Relaxed surfaces of InScS2 (R-3m)

Miller indices refer to the conventional cell with roughly a = 3.7 Å, c = 21.5 Å. A slab's termination, or an adsorbate's site, needn't be the most stable one. Unless it was free, the lattice is the bulk crystal's, which may come from another functional.

A (0001) slab (4 In, 8 S and 4 Sc atoms), relaxed in r2SCAN+rVV10 with the first 6 atoms held:
16
Lattice="3.7303 0 0 0 6.4611 0 0 0 29.6868" pbc="T T F"
S 0 0 12.584
S 1.865 3.231 12.584
In 0 2.154 14.843
In 1.865 5.384 14.843
S 1.865 1.077 17.102
S 0 4.307 17.102
In 0 0.106 7.858
S 0 2.144 9.727
S 1.865 5.404 9.69
Sc 1.865 1.088 11.144
Sc 0 4.29 11.144
Sc 1.865 3.248 18.543
Sc 0 6.45 18.543
S 0 2.133 19.997
S 1.865 5.394 19.959
In 1.865 0.971 21.828

A (0001) slab (2 In, 4 S and 2 Sc atoms), relaxed in r2SCAN+rVV10 with the first 3 atoms held:
8
Lattice="3.7303 0 0 -1.8652 3.2305 0 0 0 27.4279" pbc="T T F"
In 0 0 12.584
S 0 2.154 14.843
Sc 1.865 1.077 16.281
S 0 0 7.88
Sc 0 2.154 9.095
S 1.865 1.077 10.758
S 0 0 17.803
In 0 2.154 19.848
